Relaxed surfaces of GaSn2Bi (R3m)

Miller indices refer to the conventional cell with roughly a = 4.5 Å, c = 22.3 Å. A slab's termination, or an adsorbate's site, needn't be the most stable one. Unless it was free, the lattice is the bulk crystal's, which may come from another functional.

A (01-12) slab (4 Bi, 4 Ga and 8 Sn atoms), relaxed in r2SCAN+rVV10 with the first 8 atoms held:
16
Lattice="4.5556 0 0 0 7.8649 0 0 0 26.5886" pbc="T T F"
Sn 2.278 1.243 10.948
Ga 0 5.255 10.976
Bi 2.278 3.989 11.922
Sn 0 7.748 11.861
Ga 2.278 3.935 14.694
Sn 0 7.789 14.666
Bi 0 2.669 15.64
Sn 2.278 6.429 15.579
Sn 0 2.547 6.704
Ga 2.278 6.718 7.974
Sn 2.278 1.491 8.12
Bi 0 5.155 8.213
Ga 0 2.279 18.4
Sn 2.278 6.539 18.447
Sn 0 4.922 18.759
Bi 2.278 1.33 19.64

A (10-14) slab (5 Bi, 5 Ga and 10 Sn atoms), relaxed in r2SCAN+rVV10 with the first 8 atoms held:
20
Lattice="4.5556 0 0 0 9.089 0 0 0 29.0155" pbc="T T F"
Bi 0 2.354 12.027
Sn 0 6.749 12.133
Ga 0 4.591 13.665
Sn 0 9.068 13.713
Bi 2.278 4.638 15.245
Sn 2.278 9.032 15.351
Sn 2.278 2.262 16.93
Ga 2.278 6.875 16.882
Sn 0 4.036 7.127
Ga 0 1.62 8.263
Bi 2.278 0.073 8.666
Sn 2.278 4.483 8.844
Ga 2.278 2.356 10.44
Sn 2.278 6.815 10.458
Sn 0 2.141 18.525
Bi 0 6.976 18.54
Ga 0 0.127 20.233
Sn 0 4.509 20.178
Sn 2.278 3.326 21.328
Bi 2.278 0.41 21.835

A (1 2 -3 11) slab (9 Bi, 9 Ga and 18 Sn atoms), relaxed in r2SCAN+rVV10 with the first 12 atoms held:
36
Lattice="10.1668 0 0 -5.0635 10.9194 0 0 0 24.7308" pbc="T T F"
Bi 3.086 8.061 10.83
Ga 5.086 9.977 10.95
Sn 5.994 4.801 11.321
Sn -2.1 6.683 11.501
Bi 9.17 1.416 12.03
Ga 1.003 3.333 12.15
Sn -3.152 9.076 12.521
Sn 3.984 0.039 12.701
Bi 0.024 5.691 13.23
Ga 2.024 7.607 13.35
Sn 2.932 2.431 13.721
Sn 5.005 4.313 13.901
Bi 5.493 5.862 7.251
Sn 7.455 3.48 7.421
Ga -3.274 7.995 8.216
Bi -4.462 10.486 8.305
Sn -0.488 4.781 8.584
Sn 1.476 9.268 8.624
Ga 2.696 1.098 9.148
Sn -0.792 7.559 9.092
Bi 2.087 3.816 9.617
Ga 4.201 5.808 9.668
Sn 5.108 0.408 10.1
Sn 7.117 2.499 10.148
Ga 7.982 1.119 14.53
Bi 1.04 9.954 14.484
Sn 3.867 6.694 15.005
Sn 6.073 8.536 15.14
Sn 0.185 0.334 15.557
Ga -1.428 5.129 15.596
Bi 6.844 3.193 15.899
Ga 0.378 8.044 16.422
Sn 2.319 1.951 16.509
Sn 1.021 4.513 16.538
Bi -2.193 7.367 17.034
Sn 2.469 6.729 17.532

A (01-18) slab (7 Bi, 7 Ga and 14 Sn atoms), relaxed in r2SCAN+rVV10 with the first 12 atoms held:
28
Lattice="4.5556 0 0 0 12.8696 0 0 0 28.2434" pbc="T T F"
Sn 0 7.96 11.774
Sn 2.278 9.598 11.815
Bi 0 1.631 11.924
Ga 2.278 3.211 11.884
Sn 2.278 4.735 14.047
Sn 0 6.373 14.088
Bi 2.278 11.276 14.197
Ga 0 12.856 14.156
Sn 0 1.51 16.319
Sn 2.278 3.147 16.36
Ga 2.278 9.63 16.428
Bi 0 8.05 16.469
Sn 0 1.332 6.841
Bi 0 7.746 7.121
Sn 2.278 2.706 7.832
Ga 2.278 9.109 7.882
Sn 0 0.031 9.451
Sn 2.278 11.211 9.486
Ga 0 6.498 9.562
Bi 2.278 4.9 9.702
Sn 0 12.747 18.615
Bi 2.278 4.883 18.732
Sn 2.278 11.043 18.67
Ga 0 6.456 18.757
Ga 2.278 2.647 20.304
Sn 0 8.501 20.419
Bi 0 1.36 21.153
Sn 2.278 9.947 21.357

A (11-26) slab (7 Bi, 7 Ga and 14 Sn atoms), relaxed in r2SCAN+rVV10 with the first 12 atoms held:
28
Lattice="7.8906 0 0 2.6302 8.7002 0 0 0 26.6585" pbc="T T F"
Sn 2.63 8.595 11.111
Bi 9.206 4.401 11.207
Sn 5.26 0.726 11.622
Ga 6.575 5.148 11.666
Bi 5.26 3.208 13.148
Sn 6.575 7.402 13.052
Ga 2.63 3.955 13.607
Sn 3.945 8.234 13.563
Sn 2.63 6.209 14.992
Bi 1.315 2.015 15.088
Ga 6.575 2.762 15.547
Sn 7.891 7.041 15.504
Sn 7.871 1.36 6.892
Bi 9.472 7.155 7.173
Sn 5.814 2.829 8.185
Ga 7.075 7.481 8.347
Sn 3.769 1.184 9.21
Bi 5.295 5.541 9.221
Sn 1.056 1.975 9.572
Ga 2.526 6.388 9.645
Sn 6.585 4.984 16.988
Bi 5.38 0.807 17.061
Ga 2.757 1.532 17.469
Sn 3.95 6.011 17.493
Sn 2.224 3.944 18.405
Ga 7.533 1.494 18.722
Bi 4.262 8.382 19.185
Sn 7.556 4.08 19.574

A (2 1 -3 10) slab (9 Bi, 9 Ga and 18 Sn atoms), relaxed in r2SCAN+rVV10 with the first 16 atoms held:
36
Lattice="9.089 0 0 -2.2834 11.8348 0 0 0 25.3711" pbc="T T F"
Bi 0.071 6.151 10.608
Sn 4.466 6.122 10.71
Ga 2.308 1.322 10.945
Sn 6.784 1.309 10.992
Bi 0.071 10.535 11.847
Sn 4.466 10.507 11.949
Ga 2.308 5.706 12.184
Sn 6.784 5.693 12.23
Bi 2.354 3.085 13.085
Sn 6.749 3.056 13.187
Ga 2.308 10.09 13.422
Sn 6.784 10.077 13.469
Bi 2.354 7.469 14.323
Sn 6.749 7.44 14.426
Sn -0.021 2.626 14.707
Ga 4.591 2.639 14.661
Sn 3.885 0.168 7.163
Bi 7.018 8.99 7.952
Ga -0.848 11.435 8.162
Sn 3.98 4.505 8.342
Sn 2.234 9.719 8.664
Bi 0.055 1.749 9.256
Ga 1.48 4.128 9.278
Sn 4.444 1.864 9.465
Ga 0.026 8.733 9.719
Sn 4.691 8.788 9.719
Bi 2.234 11.749 15.642
Sn 8.991 0.011 15.714
Ga 4.621 6.978 15.917
Sn -0.027 7.384 16.103
Sn 7.931 4.737 16.303
Ga 4.553 10.695 16.709
Bi 5.041 4.351 16.847
Sn -0.18 10.619 16.956
Bi 4.949 8.522 18.211
Sn -1.091 8.491 18.637

A (10-11) slab (4 Bi, 4 Ga and 8 Sn atoms), relaxed in r2SCAN+rVV10 with the first 6 atoms held:
16
Lattice="4.5556 0 0 -2.2778 7.5278 0 0 0 29.5362" pbc="T T F"
Bi 0 0.086 12.563
Sn 2.278 4.745 13.072
Sn 0 4.013 14.537
Ga 0 1.408 14.999
Bi 2.278 0.775 16.447
Sn 0 5.434 16.956
Ga 0 1.077 8.488
Bi 0 6.973 8.544
Sn 0 3.808 9.028
Sn 2.278 3.306 10.661
Ga 2.278 0.676 11.081
Sn 2.278 4.689 18.496
Ga 2.278 2.047 18.874
Bi 0 1.471 20.387
Sn 0 4.399 21.029
Sn 2.278 6.048 21.198

A (11-20) slab (7 Bi, 7 Ga and 14 Sn atoms), relaxed in r2SCAN+rVV10:
28
Lattice="7.8649 0 0 -2.6388 7.4363 0 0 0 28.1269" pbc="T T F"
Sn 2.71 0.715 6.726
Bi 5.324 4.544 7.075
Sn 2.766 3.367 7.742
Ga -2.241 7.2 7.772
Sn 3.786 0.153 9.366
Bi 6.579 1.036 9.546
Ga 6.454 3.81 9.481
Sn 1.076 4.743 9.504
Sn 2.47 0.961 11.745
Ga 7.834 0.068 11.805
Sn 2.483 3.782 11.779
Bi 5.238 4.731 11.789
Sn 3.826 0.083 14.063
Bi 6.583 1.031 14.063
Ga 6.498 3.798 14.063
Sn 1.119 4.706 14.063
Ga 7.834 0.068 16.322
Sn 2.483 3.782 16.348
Bi 5.238 4.731 16.337
Sn 2.47 0.961 16.382
Bi 6.579 1.036 18.581
Ga 6.454 3.81 18.646
Sn 1.076 4.743 18.623
Sn 3.786 0.153 18.761
Sn 2.766 3.367 20.384
Ga -2.241 7.2 20.355
Bi 5.324 4.544 21.052
Sn 2.71 0.715 21.401

A (1 0 -1 13) slab (14 Bi, 14 Ga and 28 Sn atoms), relaxed in r2SCAN+rVV10 with the first 20 atoms held:
56
Lattice="9.1112 0 0 -2.2778 18.6338 0 0 0 25.4454" pbc="T T F"
Bi 2.278 0.87 10.985
Bi 6.833 0.87 10.985
Ga 2.278 3.632 11.227
Ga 6.833 3.632 11.227
Sn 2.278 11.924 11.938
Sn 6.833 11.924 11.938
Sn 2.278 14.725 12.088
Sn 6.833 14.725 12.088
Bi 0 4.49 12.554
Bi 4.556 4.49 12.554
Ga 0 7.251 12.796
Ga 4.556 7.251 12.796
Sn 0 15.543 13.507
Sn 4.556 15.543 13.507
Sn 0 18.345 13.658
Sn 4.556 18.345 13.658
Bi 2.278 8.109 14.124
Bi 6.833 8.109 14.124
Ga 2.278 10.871 14.366
Ga 6.833 10.871 14.366
Sn 7.953 1.014 7.243
Sn 4.749 2.774 7.366
Bi 0.771 12.283 7.821
Bi 3.83 12.272 7.825
Sn 0.216 3.358 7.926
Sn 2.394 7.37 8.454
Sn 6.797 4.429 8.676
Sn 2.71 4.467 8.714
Ga 0.258 14.764 8.816
Ga 4.348 14.761 8.802
Ga 4.571 0.844 9.398
Sn 6.872 7.153 9.43
Bi 6.858 15.911 9.359
Bi 2.307 16.428 9.537
Ga -0.002 0.171 9.552
Sn 0.284 8.202 10.252
Sn 4.403 8.251 10.303
Sn 0.04 11.09 10.438
Sn 4.53 11.118 10.459
Sn -0.002 0.763 15.022
Sn 4.557 0.851 14.98
Sn -0.01 3.656 15.397
Sn 4.552 3.732 15.416
Bi 0.001 11.449 15.795
Ga 4.562 14.196 15.795
Bi 4.562 11.426 15.907
Ga 0.002 14.367 15.93
Ga 6.785 17.23 16.532
Ga 2.308 17.324 16.485
Sn 1.549 6.876 16.646
Sn 7.509 6.889 16.658
Sn 2.253 4.12 17.111
Sn 6.846 4.108 17.126
Bi 2.328 14.882 17.444
Bi 6.792 14.794 17.48
Sn -0.014 9.038 17.77

A (11-29) slab (7 Bi, 7 Ga and 14 Sn atoms), relaxed in r2SCAN+rVV10 with the first 10 atoms held:
28
Lattice="7.8906 0 0 -1.3151 10.0814 0 0 0 25.8831" pbc="T T F"
Ga 5.26 7.833 11.174
Sn 2.63 1.241 11.292
Sn 0 1.959 11.954
Bi 3.945 5.645 12.254
Ga 1.315 6.289 12.848
Sn 5.26 9.779 12.967
Sn 3.945 0.415 13.629
Bi 0 4.101 13.929
Ga 5.26 4.745 14.523
Sn 1.315 8.235 14.642
Bi 1.51 0.615 7.342
Sn 2.483 3.557 7.515
Ga 6.977 0.498 8.558
Bi 4.05 8.395 8.739
Sn 0.445 4.769 9.065
Ga 1.551 9.454 9.424
Sn 6.382 2.836 9.682
Sn 3.665 3.603 10.181
Bi 0.073 7.274 10.536
Sn 6.58 9.069 15.374
Bi 4.092 2.519 15.665
Ga 1.438 3.086 16.128
Sn 5.407 6.658 16.398
Sn 2.69 7.463 16.996
Ga 6.259 2.817 17.414
Bi 0.367 0.95 17.519
Sn 0.939 5.329 17.485
Sn 6.313 5.193 18.737

A (12-32) slab (7 Bi, 7 Ga and 14 Sn atoms), relaxed in r2SCAN+rVV10 with the first 12 atoms held:
28
Lattice="9.089 0 0 -2.2389 9.9172 0 0 0 23.7149" pbc="T T F"
Sn 2.349 8.841 10.186
Ga 6.826 8.888 10.197
Sn 6.907 0.461 10.549
Bi 2.213 0.564 10.573
Sn 0.066 5.186 11.664
Ga 4.542 5.233 11.675
Sn 2.384 6.724 12.027
Bi 6.779 6.827 12.051
Sn 6.871 1.532 13.142
Ga 2.259 1.579 13.153
Sn 0.101 3.069 13.505
Bi 4.496 3.173 13.529
Sn 2.401 8.25 7.34
Bi 6.879 8.116 7.549
Sn 0.2 6.56 7.973
Ga 4.531 6.724 7.987
Sn 6.788 2.207 8.234
Sn -0.158 3.979 9.046
Bi 4.702 4.198 9.11
Ga 2.273 2.972 9.257
Sn 4.679 9.004 14.519
Ga 7.098 7.868 14.619
Sn 2.128 7.736 14.69
Bi -0.011 9.675 15.224
Sn 0.247 4.768 15.732
Ga 4.61 4.916 15.66
Bi 6.917 6.012 16.679
Sn 2.492 5.959 16.982

A (21-31) slab (7 Bi, 7 Ga and 14 Sn atoms), relaxed in r2SCAN+rVV10 with the first 10 atoms held:
28
Lattice="7.8649 0 0 3.9068 11.3846 0 0 0 24.6978" pbc="T T F"
Bi 5.308 5.491 10.76
Sn 2.563 4.537 10.955
Sn 2.522 1.788 11.516
Ga 7.893 0.921 11.694
Bi 3.989 9.59 12.248
Sn 9.108 8.636 12.443
Sn 9.068 5.887 13.004
Ga 6.574 5.02 13.181
Bi 6.627 2.304 13.736
Sn 3.882 1.35 13.931
Bi 4.211 8.516 7.702
Sn 1.692 4.732 8.188
Ga 4.652 11.157 8.462
Sn 9.485 7.568 8.602
Sn 3.427 0.521 9.123
Ga 7.162 4.089 9.249
Bi 6.505 1.373 9.271
Sn 7.707 9.223 10.021
Ga 5.269 8.188 10.23
Sn 7.628 9.981 14.446
Ga 5.168 8.987 14.654
Bi 5.461 6.343 15.356
Sn 2.5 5.507 15.526
Ga 8.289 1.269 15.679
Sn 2.679 2.633 16.197
Sn 9.335 8.919 16.403
Bi 4.048 10.189 16.888
Sn 8.178 6.489 17.304
